Relaxed surfaces of VZrB2O6 (R-3)

Miller indices refer to the conventional cell with roughly a = 4.8 Å, c = 15.2 Å. A slab's termination, or an adsorbate's site, needn't be the most stable one. Unless it was free, the lattice is the bulk crystal's, which may come from another functional.

A (01-12) slab (8 B, 24 O, 4 V and 4 Zr atoms), relaxed in r2SCAN:
40
Lattice="5.7848 0 0 0 9.5936 0 0 0 24.4015" pbc="T T F"
O 4.82 3.676 8.793
O 4.82 8.472 8.793
B 4.74 0.175 9.154
B 4.74 4.972 9.153
O 0.08 1 9.342
O 0.08 5.796 9.342
O 3.556 0.779 9.554
O 3.556 5.576 9.554
Zr 4.692 2.413 10.331
Zr 4.692 7.21 10.331
V 1.722 0.026 10.371
V 1.722 4.822 10.371
O 2.784 3.048 11.01
O 2.784 7.845 11.01
O 5.714 4.025 11.296
O 5.714 8.822 11.296
B 2.222 2.401 12.099
B 2.222 7.198 12.099
O 2.226 1.023 12.18
O 5.184 1.376 12.221
O 2.226 5.82 12.18
O 5.184 6.172 12.221
B 5.189 4.794 12.303
B 5.189 9.591 12.303
O 1.696 3.17 13.106
O 1.696 7.966 13.106
O 4.626 4.147 13.392
O 4.626 8.944 13.392
V 5.689 2.373 14.031
V 5.689 7.17 14.031
Zr 2.718 4.782 14.071
Zr 2.718 9.579 14.071
O 3.855 1.619 14.847
O 3.855 6.416 14.847
O 1.546 1.399 15.06
O 1.546 6.196 15.06
B 2.671 2.223 15.248
B 2.67 7.02 15.248
O 2.591 3.52 15.608
O 2.591 8.316 15.609

A (01-12) slab with CO added as an adsorbate (8 B, 1 C, 25 O, 4 V and 4 Zr atoms), relaxed in r2SCAN with the first 28 atoms held:
42
Lattice="5.7848 0 0 0 9.5936 0 0 0 24.4015" pbc="T T F"
O 4.82 3.676 7.543
O 4.82 8.472 7.543
B 4.74 0.175 7.904
B 4.74 4.972 7.903
O 0.08 1 8.092
O 0.08 5.796 8.092
O 3.556 0.779 8.304
O 3.556 5.576 8.304
V 1.722 0.026 9.121
Zr 4.692 2.413 9.081
V 1.722 4.822 9.121
Zr 4.692 7.21 9.081
O 2.784 3.048 9.76
O 2.784 7.845 9.76
O 5.714 4.025 10.046
O 5.714 8.822 10.046
B 2.222 2.401 10.849
B 2.222 7.198 10.849
O 2.226 1.023 10.93
O 2.226 5.82 10.93
O 5.184 1.376 10.971
O 5.184 6.172 10.971
B 5.189 4.794 11.053
B 5.189 9.591 11.053
O 1.696 3.17 11.856
O 1.696 7.966 11.856
O 4.626 4.147 12.142
O 4.626 8.944 12.142
Zr 2.714 4.779 12.816
V 5.689 7.167 12.78
Zr 2.729 9.565 12.805
V 5.698 2.463 12.881
O 3.906 1.586 13.566
O 3.855 6.412 13.594
O 1.607 1.4 13.799
O 1.547 6.187 13.814
B 2.74 2.209 13.984
B 2.672 7.017 14
O 2.716 3.504 14.355
O 2.588 8.312 14.357
C 5.77 3.505 14.683
O 5.712 4.006 15.696

A (01-12) slab with CO added as an adsorbate (8 B, 1 C, 25 O, 4 V and 4 Zr atoms, net moment 0.1 μB), relaxed in r2SCAN with the first 28 atoms held:
42
Lattice="5.7848 0 0 0 9.5936 0 0 0 24.4015" pbc="T T F"
O 4.82 3.676 7.543
O 4.82 8.472 7.543
B 4.74 0.175 7.904
B 4.74 4.972 7.903
O 0.08 1 8.092
O 0.08 5.796 8.092
O 3.556 0.779 8.304
O 3.556 5.576 8.304
V 1.722 0.026 9.121
Zr 4.692 2.413 9.081
V 1.722 4.822 9.121
Zr 4.692 7.21 9.081
O 2.784 3.048 9.76
O 2.784 7.845 9.76
O 5.714 4.025 10.046
O 5.714 8.822 10.046
B 2.222 2.401 10.849
B 2.222 7.198 10.849
O 2.226 1.023 10.93
O 2.226 5.82 10.93
O 5.184 1.376 10.971
O 5.184 6.172 10.971
B 5.189 4.794 11.053
B 5.189 9.591 11.053
O 1.696 3.17 11.856
O 1.696 7.966 11.856
O 4.626 4.147 12.142
O 4.626 8.944 12.142
Zr 2.578 4.775 12.791
Zr 2.773 9.458 12.763
V 5.717 2.387 12.869
V 5.534 5.66 13.423
O 3.915 1.605 13.535
O 1.603 1.385 13.738
O 3.756 6.325 13.688
B 2.731 2.187 13.932
O 1.511 6.186 13.961
B 2.628 7.031 14.1
O 2.68 3.496 14.31
O 2.631 8.304 14.438
C 5.637 4.123 14.682
O 5.63 3.125 15.261

A (01-12) slab with H2O added as an adsorbate (8 B, 2 H, 25 O, 4 V and 4 Zr atoms), relaxed in r2SCAN with the first 28 atoms held:
43
Lattice="5.7848 0 0 0 9.5936 0 0 0 24.4015" pbc="T T F"
O 4.82 3.676 7.543
O 4.82 8.472 7.543
B 4.74 0.175 7.904
B 4.74 4.972 7.903
O 0.08 1 8.092
O 0.08 5.796 8.092
O 3.556 0.779 8.304
O 3.556 5.576 8.304
V 1.722 0.026 9.121
Zr 4.692 2.413 9.081
V 1.722 4.822 9.121
Zr 4.692 7.21 9.081
O 2.784 3.048 9.76
O 2.784 7.845 9.76
O 5.714 4.025 10.046
O 5.714 8.822 10.046
B 2.222 2.401 10.849
B 2.222 7.198 10.849
O 2.226 1.023 10.93
O 2.226 5.82 10.93
O 5.184 1.376 10.971
O 5.184 6.172 10.971
B 5.189 4.794 11.053
B 5.189 9.591 11.053
O 1.696 3.17 11.856
O 1.696 7.966 11.856
O 4.626 4.147 12.142
O 4.626 8.944 12.142
V 5.693 2.378 12.773
Zr 2.72 4.787 12.817
Zr 2.721 9.562 12.78
V 5.687 7.219 12.867
O 3.87 1.588 13.621
O 3.886 6.389 13.597
O 1.556 1.37 13.809
O 1.596 6.199 13.84
B 2.68 2.202 13.999
B 2.727 7.005 14.018
O 2.596 3.498 14.35
O 2.68 8.315 14.384
O 0.016 8.329 14.705
H 5.295 9.144 14.799
H 0.947 8.522 14.93

A (01-12) slab (8 B, 24 O, 4 V and 4 Zr atoms), relaxed in HSE06+D4 with the first 28 atoms held:
40
Lattice="5.7848 0 0 0 9.5936 0 0 0 24.4015" pbc="T T F"
O 4.82 3.676 7.543
O 4.82 8.472 7.543
B 4.74 0.175 7.904
B 4.74 4.972 7.903
O 0.08 1 8.092
O 0.08 5.796 8.092
O 3.556 0.779 8.304
O 3.556 5.576 8.304
V 1.722 0.026 9.121
Zr 4.692 2.413 9.081
V 1.722 4.822 9.121
Zr 4.692 7.21 9.081
O 2.784 3.048 9.76
O 2.784 7.845 9.76
O 5.714 4.025 10.046
O 5.714 8.822 10.046
B 2.222 2.401 10.849
B 2.222 7.198 10.849
O 2.226 1.023 10.93
O 2.226 5.82 10.93
O 5.184 1.376 10.971
O 5.184 6.172 10.971
B 5.189 4.794 11.053
B 5.189 9.591 11.053
O 1.696 3.17 11.856
O 1.696 7.966 11.856
O 4.626 4.147 12.142
O 4.626 8.944 12.142
V 5.686 2.373 12.772
Zr 2.726 4.777 12.803
V 5.686 7.17 12.772
Zr 2.726 9.574 12.803
O 3.844 1.614 13.572
O 3.844 6.41 13.572
O 1.548 1.382 13.781
O 1.548 6.179 13.781
B 2.661 2.214 13.966
B 2.661 7.011 13.966
O 2.581 3.51 14.323
O 2.581 8.306 14.323

A (01-12) slab with CO added as an adsorbate (8 B, 1 C, 25 O, 4 V and 4 Zr atoms), relaxed in HSE06+D4 with the first 28 atoms held:
42
Lattice="5.7848 0 0 0 9.5936 0 0 0 24.4015" pbc="T T F"
O 4.82 3.676 7.543
O 4.82 8.472 7.543
B 4.74 0.175 7.904
B 4.74 4.972 7.903
O 0.08 1 8.092
O 0.08 5.796 8.092
O 3.556 0.779 8.304
O 3.556 5.576 8.304
V 1.722 0.026 9.121
Zr 4.692 2.413 9.081
V 1.722 4.822 9.121
Zr 4.692 7.21 9.081
O 2.784 3.048 9.76
O 2.784 7.845 9.76
O 5.714 4.025 10.046
O 5.714 8.822 10.046
B 2.222 2.401 10.849
B 2.222 7.198 10.849
O 2.226 1.023 10.93
O 2.226 5.82 10.93
O 5.184 1.376 10.971
O 5.184 6.172 10.971
B 5.189 4.794 11.053
B 5.189 9.591 11.053
O 1.696 3.17 11.856
O 1.696 7.966 11.856
O 4.626 4.147 12.142
O 4.626 8.944 12.142
Zr 2.725 4.773 12.794
V 5.685 7.169 12.771
Zr 2.735 9.562 12.79
V 5.693 2.447 12.867
O 3.893 1.575 13.56
O 3.846 6.402 13.575
O 1.604 1.382 13.781
O 1.549 6.167 13.785
B 2.729 2.197 13.961
B 2.663 7.004 13.97
O 2.697 3.495 14.32
O 2.578 8.299 14.322
C 5.751 3.483 14.722
O 5.676 3.952 15.738

A (01-12) slab with H2O added as an adsorbate (8 B, 2 H, 25 O, 4 V and 4 Zr atoms), relaxed in HSE06+D4 with the first 28 atoms held:
43
Lattice="5.7848 0 0 0 9.5936 0 0 0 24.4015" pbc="T T F"
O 4.82 3.676 7.543
O 4.82 8.472 7.543
B 4.74 0.175 7.904
B 4.74 4.972 7.903
O 0.08 1 8.092
O 0.08 5.796 8.092
O 3.556 0.779 8.304
O 3.556 5.576 8.304
V 1.722 0.026 9.121
Zr 4.692 2.413 9.081
V 1.722 4.822 9.121
Zr 4.692 7.21 9.081
O 2.784 3.048 9.76
O 2.784 7.845 9.76
O 5.714 4.025 10.046
O 5.714 8.822 10.046
B 2.222 2.401 10.849
B 2.222 7.198 10.849
O 2.226 1.023 10.93
O 2.226 5.82 10.93
O 5.184 1.376 10.971
O 5.184 6.172 10.971
B 5.189 4.794 11.053
B 5.189 9.591 11.053
O 1.696 3.17 11.856
O 1.696 7.966 11.856
O 4.626 4.147 12.142
O 4.626 8.944 12.142
V 5.691 2.378 12.765
Zr 2.729 4.781 12.8
Zr 2.731 9.556 12.762
V 5.68 7.214 12.861
O 3.865 1.576 13.6
O 3.875 6.378 13.579
O 1.562 1.356 13.78
O 1.596 6.177 13.812
B 2.679 2.192 13.969
B 2.717 6.993 13.987
O 2.594 3.486 14.316
O 2.668 8.302 14.348
O 0.022 8.31 14.707
H 5.291 9.109 14.84
H 0.951 8.509 14.919
